Crystal record: Ba3Fe2CuO8 (Pmmm)

This crystal was derived from Sr3Fe2CuO8 (Pmm2; itself a constructed crystal) by replacing Sr by Ba.

How was it computed?
We optimised the atoms and lattice with plane-wave r2SCAN in VASP, keeping the symmetry. For comparison we relaxed it with PBEsol (Quantum ESPRESSO) and the machine-learned potential CHGNet 0.3.0.

Computing times, on virtual CPUs of a shared AMD EPYC server
Method | k-points | One run
r2SCAN (VASP) | 8×3×8 | not given
r2SCAN (GPAW) | 8×3×8 | 21 min on 8 CPUs
PBEsol (Quantum ESPRESSO) | 8×3×8 | not given
r2SCAN-L (VASP) | 8×3×8 | not given
HSE06 (VASP) | 4×2×5 | not given
CHGNet 0.3.0 | n/a | under 1 s on 1 CPU
One run is the wall time to compute the 14-atom cell from scratch, at fixed geometry with those k-points, plus any analysis of its bands, orbitals and charges, which differs between methods.

r2SCAN tends to overstate a metal's moments. The spins were started parallel, and another order may lie lower.

What does the calculation predict?
Property | Method and value
Formation energy (eV/atom) | r2SCAN gives −2.124, PBEsol gives −1.933
Spin moment per atom (μB) | r2SCAN gives 0.59, PBEsol gives 0.54
Volume per atom (Å³) | r2SCAN gives 13.09, PBEsol gives 12.76, CHGNet 0.3.0 gives 14.02
Bulk modulus (GPa) | CHGNet 0.3.0 gives 97

It has no band gap in r2SCAN, and the states at the Fermi level are mainly O p and Fe d. PBEsol+DMFT in the program w2dynamics has no result, as it moved more charge than its fixed density allows.

What is known of its stability?
At 0 K, CHGNet 0.3.0 finds it unstable, with imaginary vibration at the zone centre (down to 101i cm⁻¹).

Where are the atoms?
Orthorhombic, Pmmm (No. 47), with a = 3.947 Å, b = 3.948 Å, c = 11.765 Å
O 1c (0, 0, 1/2), 1b (1/2, 0, 0), 2q (0, 0, 0.1672), 2t (1/2, 1/2, 0.1697), 2s (1/2, 0, 0.3375)
Fe 2s (1/2, 0, 0.1681)
Cu 1d (1/2, 0, 1/2)
Ba 1e (0, 1/2, 0), 2r (0, 1/2, 0.3307)